Relaxed point defects in CdZn3S4 (P-43m)

Each is one defect in a periodic cell, named by the atoms that it adds and removes. Nearby atoms may have rearranged, and its site needn't be the most stable one. Unless it was free, the lattice is the bulk crystal's, which may come from another functional.

Li in place of one Zn atom (Cd6LiS24Zn17, charge +1), relaxed in r2SCAN:
48
Lattice="-5.5112 -5.5112 5.5112 -5.5112 5.5112 5.5112 -5.5112 0 -11.0225" pbc="T T T"
S -6.93 -1.423 -9.578
S -7.102 1.383 -6.831
Zn -8.355 -2.508 -5.566
Cd -10.925 0.011 -5.583
Cd -5.605 -0.004 -5.456
Zn -8.315 2.683 -5.397
S -10.231 -3.436 -4.359
S -11.844 -2.073 -4.377
S -7.014 -1.469 -3.992
S -9.648 1.417 -3.969
Zn -2.826 -0.11 -2.856
Zn -8.259 0.015 -2.67
Zn -11.076 2.758 -2.735
Zn -14.078 0.349 -2.402
Li -11.03 -2.771 -2.237
S -6.984 -4.09 -1.413
S -15.035 -1.45 -1.428
S -4.082 -1.475 -1.442
S -6.918 1.481 -1.443
S -9.646 4.016 -1.354
S -9.496 -1.363 -1.322
S -12.508 1.527 -1.297
Cd -0.069 -0.017 -0.083
Cd -5.478 0.03 -0.001
Zn -8.272 2.674 0.031
Zn -8.278 -2.726 0.052
Cd -11.002 0.007 0.053
S -9.591 -4.09 1.422
S -6.936 -1.411 1.431
S -4.003 1.527 1.376
S -6.948 4.016 1.409
S -12.457 -1.474 1.47
S -9.577 1.444 1.509
Zn -5.525 -2.746 2.666
Zn -2.729 0.087 2.686
Zn -5.479 2.763 2.714
Zn -10.945 -2.776 2.773
Zn -8.222 0.015 2.76
Zn -11.044 2.727 2.772
Zn -13.492 -0.366 3.144
S -6.952 -4.185 3.836
S -4.064 -1.382 3.866
S -9.491 -1.447 4.074
S -6.904 1.461 4.071
Zn -8.165 -2.909 5.319
Cd -10.985 -0.049 5.518
Zn -8.205 2.795 5.482
S -9.534 1.449 6.903

Li in place of one Zn atom (Cd6LiS24Zn17, charge +2, atomic moments summing to 0.7 μB), relaxed in r2SCAN:
48
Lattice="-5.5112 -5.5112 5.5112 -5.5112 5.5112 5.5112 -5.5112 0 -11.0225" pbc="T T T"
S -6.945 -1.438 -9.56
S -7.127 1.382 -6.833
Zn -8.321 -2.489 -5.556
Cd -10.911 0.046 -5.57
Cd -5.572 0.015 -5.461
Zn -8.321 2.694 -5.381
S -10.239 -3.422 -4.383
S -11.827 -2.102 -4.394
S -6.999 -1.441 -3.996
S -9.644 1.426 -3.951
Zn -2.811 -0.107 -2.847
Zn -8.245 0.037 -2.668
Zn -11.081 2.754 -2.716
Zn -14.091 0.358 -2.391
Li -11.052 -2.75 -2.19
S -6.989 -4.076 -1.426
S -15.036 -1.456 -1.431
S -4.07 -1.479 -1.448
S -6.909 1.491 -1.428
S -9.643 4.016 -1.354
S -9.475 -1.361 -1.334
S -12.512 1.522 -1.28
Cd -5.491 0.007 -0.009
Zn -8.271 2.683 0.039
Zn -8.265 -2.721 0.057
Cd -10.998 0.005 0.063
S -9.576 -4.079 1.432
S -6.938 -1.413 1.447
S -4.022 1.498 1.399
S -6.941 4.027 1.408
S -12.449 -1.477 1.475
S -9.565 1.44 1.51
Zn -5.53 -2.756 2.666
Zn -2.746 0.054 2.699
Zn -5.498 2.762 2.721
Zn -10.943 -2.773 2.78
Zn -8.215 0.013 2.782
Zn -11.039 2.728 2.767
Zn -13.487 -0.368 3.145
S -6.95 -4.179 3.865
S -4.089 -1.396 3.892
S -9.485 -1.455 4.09
S -6.907 1.46 4.084
Zn -8.216 -2.945 5.343
Cd -5.592 5.448 5.442
Cd -10.989 -0.039 5.505
Zn -8.214 2.784 5.492
S -9.547 1.446 6.909

Li in place of one Zn atom (Cd12LiS48Zn35, charge -1), relaxed in r2SCAN:
96
Lattice="5.5112 11.0225 5.5112 5.5112 5.5112 -11.0225 -5.5112 11.0225 -5.5112" pbc="T T T"
Cd 0.026 16.568 -16.493
Zn 2.753 11.022 -13.77
Zn -0.002 13.795 -13.778
Zn 2.762 22.03 -13.747
S 4.065 12.462 -12.463
S 1.449 15.092 -12.469
Cd -0.03 16.567 -11.062
Zn 2.758 8.296 -11.009
Cd 0.006 11.03 -11.023
Cd 5.486 10.985 -10.986
Zn 2.749 13.777 -11.033
Zn 2.754 19.315 -11.036
Cd 5.505 22.052 -11.02
S 4.015 9.581 -9.582
S 1.439 12.486 -9.579
S -1.446 15.09 -9.578
S 4.068 15.074 -9.578
S 1.451 17.975 -9.585
S 6.961 17.974 -9.567
S 4.074 20.6 -9.564
S 6.958 23.494 -9.571
Li 5.511 8.255 -8.261
Zn -2.754 11.022 -8.262
Zn 2.752 11.005 -8.297
Zn -0.003 13.785 -8.282
Zn 5.51 13.755 -8.272
Zn 2.751 16.529 -8.285
Zn 8.273 16.529 -8.257
Zn 5.508 19.29 -8.269
Zn 2.753 22.048 -8.275
Zn 2.745 5.508 -8.232
S 4.002 6.94 -6.952
S 1.435 9.57 -6.959
S 7.012 9.582 -6.952
S -1.432 12.473 -6.979
S 4.055 12.459 -6.962
S 1.449 15.085 -6.967
S 6.953 15.075 -6.963
S 4.059 17.972 -6.968
S 1.444 20.596 -6.964
S 6.943 20.596 -6.971
S 4.059 23.496 -6.96
S 9.568 17.973 -6.949
Cd 5.537 10.985 -5.552
Zn 2.754 2.76 -5.506
Cd 0.001 5.515 -5.503
Zn 2.749 8.231 -5.525
Zn -2.759 8.271 -5.512
Cd -0.007 11.02 -5.516
Zn -2.752 13.742 -5.499
Zn 2.753 13.766 -5.523
Zn 8.269 13.78 -5.505
Cd -0.001 16.535 -5.516
Cd 5.512 16.532 -5.51
Zn 2.759 19.29 -5.52
S -1.431 9.553 -4.065
S 4.058 9.572 -4.077
S -4.005 12.453 -4.073
S 1.448 12.467 -4.063
S 6.948 12.466 -4.069
S -1.435 15.085 -4.068
S 4.053 15.076 -4.067
S 9.568 15.092 -4.064
S 1.452 17.987 -4.068
S 6.951 17.976 -4.064
S 4.061 20.598 -4.07
S 1.436 6.952 -4.043
Zn 2.747 5.497 -2.753
Zn 5.51 8.265 -2.778
Zn -2.753 11.023 -2.788
Zn 2.756 11.007 -2.767
Zn -0.005 13.775 -2.756
Zn 5.503 13.765 -2.762
Zn 2.753 16.531 -2.759
Zn 0.008 19.3 -2.751
Zn 5.513 19.286 -2.76
Zn -0.003 2.754 -2.732
Zn -0.006 8.252 -2.747
S 4.065 6.959 -1.459
S 4.05 12.465 -1.451
S 1.452 4.058 -1.436
S 1.449 9.564 -1.449
S -1.44 12.466 -1.449
S 1.448 15.087 -1.445
S 6.929 15.061 -1.44
S -1.433 18.002 -1.448
S 4.058 17.977 -1.449
S 1.447 20.603 -1.447
Zn 2.753 8.255 -0.001
Cd 0 11.021 -0.005
Cd 5.514 11.028 -0.002
Zn 2.75 13.777 0.005
S 1.459 6.948 1.445
S 4.067 9.572 1.443
S 6.956 12.471 1.454
S 4.061 15.08 1.452

One interstitial H atom (Cd6HS24Zn18, charge +1), loosely relaxed in r2SCAN:
49
Lattice="-5.5112 -5.5112 5.5112 -5.5112 5.5112 5.5112 -5.5112 0 -11.0225" pbc="T T T"
S -6.974 -1.447 -9.554
S -7.022 1.397 -6.918
Zn -8.13 -2.685 -5.646
Cd -5.472 -0.002 -5.5
Zn -8.318 2.741 -5.477
S -9.304 -4.272 -4.275
S -6.96 -1.44 -4.076
S -9.6 1.441 -4.059
H -9.798 -3.384 -3.383
Zn -5.503 -2.742 -2.759
Zn -8.274 0.015 -2.784
Zn -2.746 -0.012 -2.757
Zn -11.008 2.77 -2.767
Zn -5.495 2.704 -2.734
Zn -11.501 -2.373 -2.383
S -6.953 -4.059 -1.458
S -9.596 -1.491 -1.488
S -12.419 1.416 -1.496
S -9.563 4.063 -1.453
S -15.089 -1.436 -1.438
S -4.064 -1.439 -1.45
S -6.977 1.426 -1.449
Cd -0.114 -0.042 -0.056
Zn -8.273 -2.798 0.015
Cd -10.977 0.021 0.024
Cd -5.524 -0.015 -0.006
Zn -8.251 2.755 0.001
S -12.405 -1.512 1.412
S -6.992 -1.441 1.433
S -4.095 1.452 1.448
S -6.953 4.067 1.445
S -9.564 -4.082 1.459
S -9.565 1.466 1.454
Zn -5.541 -2.734 2.736
Zn -2.816 -0.008 2.718
Zn -13.623 -0.131 2.816
Zn -8.276 0.006 2.762
Zn -5.53 2.761 2.764
S -6.981 -4.033 4.057
S -4.078 -1.454 4.06
S -9.595 -1.443 4.055
S -6.97 1.452 4.071
Zn -8.331 -2.773 5.493
Cd -11.022 -0.001 5.514
Cd -5.506 0.011 5.492
Zn -8.276 2.766 5.504
S -7.04 -1.39 6.915
S -9.609 1.487 6.947
Zn -8.343 0.06 8.249

One interstitial H atom (Cd6HS24Zn18, atomic moments summing to 0.6 μB), loosely relaxed in r2SCAN:
49
Lattice="-5.5112 -5.5112 5.5112 -5.5112 5.5112 5.5112 -5.5112 0 -11.0225" pbc="T T T"
S -6.979 1.457 -6.951
S -9.575 -1.469 -6.936
Zn -8.244 -2.788 -5.463
Cd -11.016 -0.02 -5.503
Cd -5.511 0.025 -5.516
Zn -8.282 2.764 -5.503
S -9.598 1.461 -4.06
S -9.613 -4.066 -4.04
S -6.983 -1.376 -4.039
Zn -11.044 2.773 -2.768
Zn -11.044 -2.739 -2.741
Zn -8.309 0.044 -2.714
Zn -2.779 -0.003 -2.743
Zn -5.525 2.76 -2.744
S -4.089 -1.463 -1.456
S -12.482 1.448 -1.476
S -6.99 -4.066 -1.417
S -9.594 -1.437 -1.426
S -6.963 1.458 -1.422
S -9.601 4.056 -1.428
Zn -8.278 -2.737 0.024
Cd -11.047 0.02 0.025
Cd -5.513 -0.017 -0.002
Cd -0.015 -0.001 0
Zn -8.262 2.774 0.014
H -12.279 1.656 1.286
S -1.472 -1.435 1.444
S -9.589 -4.053 1.461
S -12.488 -1.448 1.464
S -6.957 -1.444 1.467
S -9.537 1.438 1.456
S -4.084 1.437 1.46
S -6.961 4.077 1.463
Zn -11.067 2.714 2.722
Zn -5.519 -2.762 2.776
Zn -13.804 0 2.773
Zn -8.249 -0.003 2.785
Zn -2.777 -0.006 2.775
Zn -5.524 2.753 2.765
S -6.982 -4.067 4.078
S -9.583 -1.445 4.073
S -6.952 1.445 4.09
S -4.076 4.069 4.069
Zn -8.288 -2.763 5.528
Cd -11.029 -0.001 5.517
Zn -8.288 2.757 5.509
S -6.978 -1.446 6.962
S -9.592 1.451 6.963
Zn -8.29 0.001 8.26

One interstitial H atom (Cd12HS48Zn36, charge -1), relaxed in r2SCAN:
97
Lattice="5.5112 11.0225 5.5112 5.5112 5.5112 -11.0225 -5.5112 11.0225 -5.5112" pbc="T T T"
S 1.365 17.955 -15.024
Zn 2.742 16.525 -13.771
S 1.436 15.049 -12.467
S 3.992 17.96 -12.393
S 4.064 23.542 -12.428
Zn 2.766 8.275 -11.029
Cd 0.002 11.033 -11.031
Zn 2.772 13.76 -11.039
Cd 0.009 16.545 -11.048
Zn 2.735 19.324 -10.991
S 4.054 9.594 -9.58
S 1.463 12.471 -9.589
S 6.916 12.514 -9.583
S -1.448 15.108 -9.602
S 4.051 15.104 -9.592
S 1.431 17.988 -9.564
S 4.073 20.618 -9.575
Zn 2.753 5.531 -8.254
Zn 5.477 8.293 -8.252
Zn 2.734 11.016 -8.257
Zn 0.007 13.796 -8.317
Zn 5.482 13.808 -8.277
Zn 2.744 16.533 -8.273
Zn 5.517 19.293 -8.285
Zn 2.752 22.044 -8.271
Zn 5.509 24.787 -8.281
Zn -0.008 8.275 -8.249
Zn 8.214 11.127 -8.217
S -1.413 12.444 -7.097
S 4.062 12.482 -6.975
S 1.446 15.087 -6.961
S 6.953 15.098 -6.959
S 4.063 17.986 -6.978
S 1.446 20.595 -6.965
S 6.959 20.599 -6.966
S 4.053 23.494 -6.964
S 4.041 6.981 -6.94
S 1.418 9.591 -6.936
S 6.94 9.602 -6.946
Zn 2.753 2.763 -5.517
Cd -0.005 5.528 -5.503
Zn 2.721 8.278 -5.498
Cd 5.494 11.049 -5.499
Cd -0.046 11.085 -5.464
Zn 2.799 13.806 -5.512
Zn 8.264 13.816 -5.481
Cd 0.028 16.595 -5.536
Cd 5.526 16.571 -5.51
Zn 2.762 19.286 -5.524
Zn -2.447 13.516 -5.237
H -1.29 12.539 -4.243
S -1.464 9.533 -4.052
S 4.069 9.569 -4.067
S 1.582 12.449 -4.092
S 6.956 12.486 -4.051
S 4.092 15.118 -4.065
S 6.969 18.006 -4.054
S 4.074 20.584 -4.089
S 1.45 6.95 -4.039
S 9.576 15.109 -4.045
S -1.483 15.311 -4.036
S 1.474 18 -4.048
Zn -0.31 13.494 -3.096
Zn 5.495 8.264 -2.753
Zn 0 19.293 -2.755
Zn 2.756 22.039 -2.803
Zn 0.046 2.794 -2.733
Zn 2.728 5.463 -2.716
Zn -0.009 8.258 -2.749
Zn 2.799 11.022 -2.74
Zn 5.503 13.787 -2.748
Zn 2.718 16.491 -2.718
S 4.038 6.974 -1.46
S 1.447 9.587 -1.454
S 1.389 15.001 -1.534
S 4.049 17.976 -1.453
S 1.456 20.607 -1.457
S 1.534 3.97 -1.388
S -1.432 6.929 -1.442
S 4.084 12.477 -1.43
S 6.955 15.099 -1.446
Cd 0.032 16.488 -0.071
Cd 0.062 5.457 -0.032
Zn 2.742 8.274 0.001
Cd 0.017 11.043 0.001
Cd 5.517 11.021 0.005
Zn 2.732 13.828 -0.047
Zn 2.748 19.281 0.001
S 4.06 9.577 1.448
S 1.467 12.488 1.44
S 6.954 12.476 1.428
S 4.068 15.08 1.446
S 1.431 17.96 1.43
Zn 2.755 11.029 2.75
Zn 2.76 16.531 2.74
S 4.064 12.486 4.045
Cd 5.504 11.033 5.489

One interstitial O atom (Cd6OS24Zn18, charge -2), loosely relaxed in r2SCAN:
49
Lattice="-5.5112 -5.5112 5.5112 -5.5112 5.5112 5.5112 -5.5112 0 -11.0225" pbc="T T T"
S -7.03 1.399 -6.99
S -9.519 -1.545 -6.935
Cd -5.468 -0.015 -5.606
Cd -10.974 -0.112 -5.539
Zn -8.303 2.672 -5.527
Zn -8.033 -3.021 -5.28
S -9.832 -4.024 -4.059
S -6.99 -1.234 -4.065
S -9.639 1.422 -4.088
Zn -2.792 -0.076 -2.754
Zn -5.537 2.666 -2.769
Zn -11.007 2.81 -2.802
Zn -11.135 -2.719 -2.718
Zn -8.329 0.047 -2.712
S -12.45 1.444 -1.652
S -4.113 -1.538 -1.532
S -9.506 4.113 -1.549
S -9.653 -1.42 -1.414
S -6.954 1.423 -1.401
S -7.02 -4.022 -1.244
Cd -5.49 -0.103 -0.06
Cd -0.043 -0.002 -0.063
Zn -8.261 2.802 -0.043
Zn -8.335 -2.703 0.07
Cd -11.117 0.062 0.069
O -12.426 1.306 1.349
S -12.475 -1.668 1.41
S -1.48 -1.44 1.381
S -4.098 1.404 1.418
S -9.408 1.451 1.422
S -9.585 -4.11 1.459
S -6.948 -1.435 1.485
S -6.924 4.053 1.455
Zn -13.592 0.211 2.511
Zn -11.311 2.481 2.478
Zn -2.811 -0.073 2.741
Zn -5.492 -2.744 2.766
Zn -8.227 0.031 2.767
Zn -5.51 2.726 2.757
S -7.002 -4.073 4.005
S -9.596 -1.458 4.031
S -6.916 1.427 4.114
Zn -8.308 -2.792 5.476
Cd -11.029 -0.015 5.494
Zn -8.304 2.773 5.458
S -7.034 -1.454 6.906
S -9.607 1.458 6.916
Zn -8.288 0.025 8.195
S -9.575 -1.446 9.551

One interstitial O atom (Cd6OS24Zn18, charge +2, atomic moments summing to 1.4 μB), loosely relaxed in r2SCAN:
49
Lattice="-5.5112 -5.5112 5.5112 -5.5112 5.5112 5.5112 -5.5112 0 -11.0225" pbc="T T T"
S -7.014 1.426 -6.973
S -9.572 -1.498 -6.937
Cd -5.228 0.239 -5.808
Zn -8.46 -3.079 -5.717
Zn -8.314 2.735 -5.515
O -7.009 -2.267 -4.367
S -9.637 1.438 -4.079
S -9.602 -4.163 -4.046
S -6.729 -0.885 -3.808
Zn -11.062 -2.805 -2.812
Zn -11.101 2.734 -2.773
Zn -2.73 -0.05 -2.739
Zn -8.544 0.248 -2.488
S -6.976 -4.139 -1.462
S -9.56 -1.526 -1.478
S -4.072 -1.496 -1.454
S -12.467 1.324 -1.517
S -9.567 3.961 -1.468
S -6.938 1.466 -1.4
Zn -8.202 -2.769 0.001
Cd -11.062 -0.079 -0.018
Cd -5.506 -0.046 0.022
Zn -8.258 2.761 0.064
S -12.469 -1.528 1.426
S -9.522 1.311 1.395
S -9.538 -4.064 1.484
S -6.927 -1.509 1.456
S -4.074 1.393 1.461
S -6.96 4.027 1.477
Zn -13.753 -0.101 2.714
Zn -2.779 -0.06 2.742
Zn -5.499 -2.823 2.759
Zn -11.007 -2.734 2.773
Zn -8.206 -0.092 2.778
Zn -5.514 2.697 2.767
Zn -10.722 2.334 3.003
S -6.972 -4.099 4.064
S -9.567 -1.477 4.078
S -6.962 1.401 4.068
S -4.081 4.014 4.061
Zn -8.295 -2.825 5.513
Cd -5.551 -0.074 5.51
Zn -8.25 2.697 5.53
Cd -5.554 5.444 5.479
Cd -11.016 -0.065 5.55
S -6.982 -1.521 6.939
S -9.571 1.408 6.956
S -6.985 4.038 6.957
Zn -8.308 -0.099 8.219

One interstitial O atom (Cd6OS24Zn18, charge +1, atomic moments summing to 0.7 μB), loosely relaxed in r2SCAN:
49
Lattice="-5.5112 -5.5112 5.5112 -5.5112 5.5112 5.5112 -5.5112 0 -11.0225" pbc="T T T"
S -6.941 1.395 -7.079
Zn -8.395 2.663 -5.85
Zn -8.285 -2.718 -5.553
Cd -5.56 0.026 -5.508
S -9.59 -4.044 -4.119
S -12.446 -1.392 -4.084
S -6.986 -1.439 -4.09
S -9.505 1.552 -4.124
Zn -11.037 -2.733 -2.813
Zn -8.269 0.027 -2.81
Zn -2.774 0.022 -2.753
Zn -11.033 2.82 -2.845
Zn -5.564 -2.721 -2.749
Zn -5.384 2.625 -2.55
S -9.567 -1.452 -1.499
S -4.103 -1.42 -1.477
S -12.52 1.524 -1.545
S -7.013 1.431 -1.408
S -9.615 4.085 -1.45
S -6.981 -3.961 -1.348
Cd -10.947 0.155 -0.269
Cd -5.526 -0.02 0.02
Zn -8.338 2.751 0.02
Zn -8.303 -2.672 0.072
O -12.605 -1.443 0.42
S -9.618 -4.043 1.448
S -1.465 -1.432 1.367
S -4.082 1.462 1.426
S -7.036 4.072 1.42
S -6.989 -1.404 1.488
S -9.672 1.417 1.456
S -12.354 -1.262 1.977
Zn -2.785 -0.033 2.678
Zn -5.589 2.745 2.683
Zn -5.533 -2.737 2.763
Zn -8.3 0.017 2.778
Zn -13.937 0.248 2.941
S -4.088 -1.413 4.049
S -6.992 1.467 4.048
S -6.985 -4.038 4.055
S -9.567 -1.411 4.145
Zn -8.243 -2.737 5.546
Cd -5.498 0.068 5.494
Zn -8.306 2.777 5.464
Cd -11.062 0.021 5.555
S -9.608 1.5 6.933
Zn -8.298 0.032 8.188
S -9.663 -1.407 9.437
Cd -11.035 0.008 10.969

One interstitial O atom (Cd12OS48Zn36), loosely relaxed in r2SCAN:
97
Lattice="5.5112 11.0225 5.5112 5.5112 5.5112 -11.0225 -5.5112 11.0225 -5.5112" pbc="T T T"
S 1.456 17.963 -15.065
Zn -0.004 13.796 -13.795
Zn 2.741 16.635 -13.637
S 4.056 12.459 -12.467
S 1.433 15.093 -12.456
S 4.078 18.071 -12.379
Cd 5.507 11.015 -11.024
Zn 2.748 13.777 -11.028
Cd -0.006 16.556 -11.013
Cd 5.52 16.561 -10.989
Zn 2.745 19.353 -10.966
Cd 5.511 22.068 -11.018
S 4.072 9.561 -9.581
S 1.451 12.463 -9.576
S 6.955 12.459 -9.576
S -1.455 15.098 -9.583
S 4.063 15.085 -9.586
S 1.445 17.997 -9.561
S 6.971 18.004 -9.553
S 4.07 20.642 -9.541
Zn 5.506 8.257 -8.265
Zn 2.766 11.004 -8.283
Zn 8.253 11.007 -8.263
Zn -0.01 13.782 -8.295
Zn 5.513 13.778 -8.28
Zn 2.753 16.53 -8.278
Zn 5.508 19.303 -8.256
Zn 2.747 22.068 -8.239
S 4.051 6.959 -6.959
S 1.453 9.557 -6.967
S 6.942 9.575 -6.95
S -1.469 12.49 -6.983
S 4.064 12.463 -6.981
S 1.441 15.079 -6.977
S 6.957 15.086 -6.968
S 4.056 17.985 -6.973
S 1.436 20.602 -6.955
S 6.961 20.608 -6.954
S 4.072 23.513 -6.958
Cd 0.138 11.175 -5.622
Zn 2.75 8.263 -5.5
Cd -5.486 11.005 -5.516
Cd 5.499 11.037 -5.506
Zn -2.763 13.766 -5.503
Zn 2.789 13.8 -5.541
Zn 8.265 13.774 -5.527
Cd -0.02 16.516 -5.539
Cd 5.534 16.567 -5.525
Zn 2.743 19.281 -5.516
Zn 8.275 19.285 -5.524
Cd 5.503 22.049 -5.51
O -1.731 9.51 -5.194
S 1.433 6.956 -4.06
S 4.054 9.58 -4.06
S 6.964 12.472 -4.065
S -1.455 15.076 -4.063
S 4.1 15.082 -4.109
S 9.571 15.087 -4.079
S 1.431 17.957 -4.095
S 6.972 17.996 -4.064
S 4.055 20.59 -4.07
S 1.515 12.545 -4.043
S -1.131 9.921 -3.733
Zn 2.742 5.5 -2.755
Zn 5.521 13.786 -2.767
Zn 2.743 16.476 -2.828
Zn 8.264 16.529 -2.765
Zn -0.065 19.265 -2.837
Zn 5.489 19.285 -2.756
Zn 2.745 22.022 -2.751
Zn 0.063 8.235 -2.67
Zn 5.493 8.269 -2.746
Zn 2.77 11.043 -2.745
Zn 0.004 13.795 -2.746
S 1.334 20.581 -1.567
S 4.04 6.959 -1.454
S 6.96 15.09 -1.451
S 4.052 17.893 -1.548
S -1.461 17.969 -1.463
S 1.443 4.053 -1.444
S 1.475 9.608 -1.407
S 4.077 12.491 -1.444
S 1.447 15.1 -1.44
Zn 2.592 19.14 -0.24
Zn 2.744 8.258 0.006
Cd 5.515 11.037 0.011
Zn 2.757 13.782 -0.002
Zn 8.262 13.784 -0.005
Cd 5.495 16.542 -0.013
S 4.034 9.583 1.414
S 6.97 12.479 1.447
S 4.072 15.086 1.445
S 1.477 18.011 1.444
Zn 2.763 16.524 2.744
Zn 2.759 11.023 2.758
Zn 5.512 13.768 2.752
S 4.071 12.462 4.065

One interstitial O atom (Cd12OS48Zn36, charge -1, atomic moments summing to 0.8 μB), relaxed in r2SCAN:
97
Lattice="5.5112 11.0225 5.5112 5.5112 5.5112 -11.0225 -5.5112 11.0225 -5.5112" pbc="T T T"
S 1.259 18.029 -15.041
Zn 0.051 13.808 -13.771
S 1.533 15.138 -12.553
S 4.068 23.541 -12.425
S 4.028 18.03 -12.282
Zn 2.763 13.801 -11.085
Cd 0.068 16.538 -11.092
Zn 2.761 8.278 -11.015
Cd 0.012 11.038 -11.027
Zn -2.731 13.813 -11.006
Zn 2.711 19.351 -10.937
S 4.023 9.618 -9.559
S 1.472 12.499 -9.611
S 6.929 12.503 -9.571
S -1.406 15.127 -9.608
S 4.053 15.09 -9.585
S 1.424 17.983 -9.541
S 4.065 20.644 -9.533
Zn 2.718 11.052 -8.254
Zn 0.026 13.799 -8.32
Zn 5.496 13.807 -8.274
Zn 2.756 16.529 -8.277
Zn 5.516 19.295 -8.278
Zn 2.766 5.542 -8.238
Zn 0 8.298 -8.231
Zn 5.439 8.335 -8.206
Zn 8.226 11.108 -8.209
Zn 2.765 22.086 -8.231
S -1.421 12.465 -7.115
S 4.07 12.489 -6.973
S 1.455 15.091 -6.958
S 4.068 17.981 -6.973
S 1.449 20.606 -6.953
S 6.96 20.595 -6.959
S 4.03 6.99 -6.908
S 1.403 9.631 -6.9
S 6.934 9.619 -6.918
S 6.958 15.101 -6.948
S 4.083 23.534 -6.947
Cd -0.007 5.527 -5.496
Zn 2.719 8.288 -5.472
Cd 5.491 11.067 -5.48
Zn 2.801 13.807 -5.518
Zn 8.269 13.814 -5.47
Cd 0.028 16.57 -5.524
Cd 5.534 16.577 -5.501
Zn 2.763 19.282 -5.525
Cd -0.069 11.107 -5.435
Zn -2.57 13.6 -5.306
O -1.36 12.388 -4.15
S -1.418 9.422 -4.08
S 1.605 12.467 -4.07
S 4.099 15.111 -4.065
S 1.471 17.996 -4.05
S 4.08 20.583 -4.091
S 1.471 6.925 -4.035
S 4.075 9.571 -4.049
S 6.958 12.498 -4.032
S 9.574 15.106 -4.028
S -1.477 15.283 -4.022
S 6.968 18.015 -4.033
Zn -2.571 11.227 -2.938
Zn -0.201 13.603 -2.935
Zn 2.765 22.034 -2.801
Zn 0.04 2.785 -2.732
Zn 2.758 5.455 -2.725
Zn 0.019 8.21 -2.739
Zn 5.496 8.26 -2.736
Zn 2.806 11.023 -2.732
Zn 5.517 13.811 -2.727
Zn 2.734 16.493 -2.741
Zn 0.011 19.296 -2.744
S 1.451 9.58 -1.452
S 1.404 15.021 -1.519
S 4.063 17.958 -1.472
S 1.529 3.985 -1.394
S -1.427 6.912 -1.432
S 4.043 6.966 -1.442
S 4.089 12.489 -1.423
S 6.969 15.11 -1.428
S 1.468 20.604 -1.445
Cd 0.015 16.487 -0.05
Cd 0.054 5.453 -0.005
Zn 2.745 8.272 0.008
Cd 0.024 11.025 0.023
Cd 5.518 11.033 0.017
Zn 2.736 13.817 -0.032
Zn 2.76 19.239 -0.011
S 6.968 12.487 1.435
S 4.069 15.079 1.45
S 1.432 17.948 1.433
S 4.067 9.58 1.456
S 1.471 12.489 1.452
Zn 2.76 16.527 2.745
Zn 2.759 11.029 2.759
S 4.061 12.491 4.053
Cd 5.493 11.017 5.493

One interstitial Al atom (AlCd6S24Zn18, charge +3), loosely relaxed in r2SCAN:
49
Lattice="-5.5112 -5.5112 5.5112 -5.5112 5.5112 5.5112 -5.5112 0 -11.0225" pbc="T T T"
S -7.043 1.391 -6.948
Zn -8.282 -2.763 -5.78
Cd -5.432 0.087 -5.63
Zn -8.334 2.748 -5.553
S -9.638 1.465 -4.118
S -9.563 -4.056 -4.045
S -6.991 -1.492 -4.048
S -4.119 1.389 -4.012
Zn -11.313 -2.762 -2.777
Al -8.283 -2.769 -2.766
Zn -8.287 0.247 -2.772
Zn -11.056 2.757 -2.807
Zn -2.731 0.001 -2.726
Zn -5.521 2.752 -2.731
S -7.005 -4.06 -1.487
S -9.576 -1.494 -1.486
S -12.455 1.395 -1.52
S -4.031 -1.427 -1.415
S -6.938 1.461 -1.419
S -9.619 3.983 -1.42
Cd -5.502 -0.008 0.01
Zn -8.232 2.755 0.014
Cd -11.134 0.086 0.089
Zn -8.284 -2.78 0.25
S -12.462 -1.524 1.396
S -9.526 1.392 1.406
S -4.089 1.463 1.43
S -6.947 -1.426 1.464
S -1.465 -1.434 1.458
S -6.989 4.075 1.452
Zn -5.533 -2.774 2.74
Zn -13.799 -0.257 2.744
Zn -2.824 -0.005 2.695
Zn -5.533 2.736 2.74
Zn -8.23 0.003 2.792
Zn -10.767 2.731 2.764
S -9.592 -1.436 4.018
S -4.116 -1.43 4.018
S -6.974 -4.033 4.061
S -6.966 1.465 4.06
Cd -5.653 5.385 5.368
Zn -8.325 -2.769 5.48
Cd -5.553 -0.011 5.472
Zn -8.247 2.741 5.516
Cd -10.908 -0.131 5.627
S -7.028 -1.425 6.899
S -9.595 1.478 6.939
Zn -8.327 0 8.218
S -9.581 -1.445 9.542

One interstitial Al atom (AlCd6S24Zn18, charge +1), relaxed in r2SCAN:
49
Lattice="-5.5112 -5.5112 5.5112 -5.5112 5.5112 5.5112 -5.5112 0 -11.0225" pbc="T T T"
S -7.075 1.383 -6.893
Zn -7.95 -3.094 -6.204
Cd -10.949 -5.43 -5.577
Cd -10.893 -0.154 -5.532
Cd -5.654 -0.054 -5.455
Zn -8.29 2.779 -5.533
S -9.486 1.387 -4.133
S -12.38 4.102 -4.129
Al -7.797 -3.231 -3.836
S -9.832 -4.245 -3.616
S -6.815 -1.206 -3.507
Zn -10.941 2.733 -2.96
Zn -2.72 0.039 -2.781
Zn -5.52 2.717 -2.788
Zn -11.206 -2.685 -2.543
Zn -8.407 0.161 -2.473
S -12.27 1.1 -2.047
S -7.07 -4.036 -1.624
S -9.732 -1.363 -1.3
S -3.863 -1.378 -1.303
S -6.962 1.558 -1.334
S -9.759 3.854 -1.263
Zn -8.375 -2.732 -0.018
Cd -5.52 -0.001 -0.018
Cd -11.274 0.224 0.101
Zn -8.263 2.742 0.153
S -9.609 -4.114 1.408
S -6.968 -1.487 1.367
S -4.061 1.439 1.418
S -12.54 -1.457 1.491
S -9.57 1.411 1.543
S -6.928 4.104 1.454
Zn -5.489 -2.785 2.623
Zn -2.752 -0.023 2.67
Zn -5.492 2.737 2.75
Zn -8.2 -0.067 2.765
Zn -13.968 -0.343 2.939
Zn -10.709 2.846 2.94
S -3.967 -1.58 3.942
S -6.897 -4.056 3.985
S -9.572 -1.495 4.006
S -6.853 1.353 4.061
Zn -8.28 -2.857 5.415
Cd -11.063 -0.06 5.37
Zn -8.107 2.678 5.525
S -6.929 -1.612 6.819
S -9.613 1.401 6.786
Zn -8.363 -0.184 7.95
S -9.56 -1.423 9.528
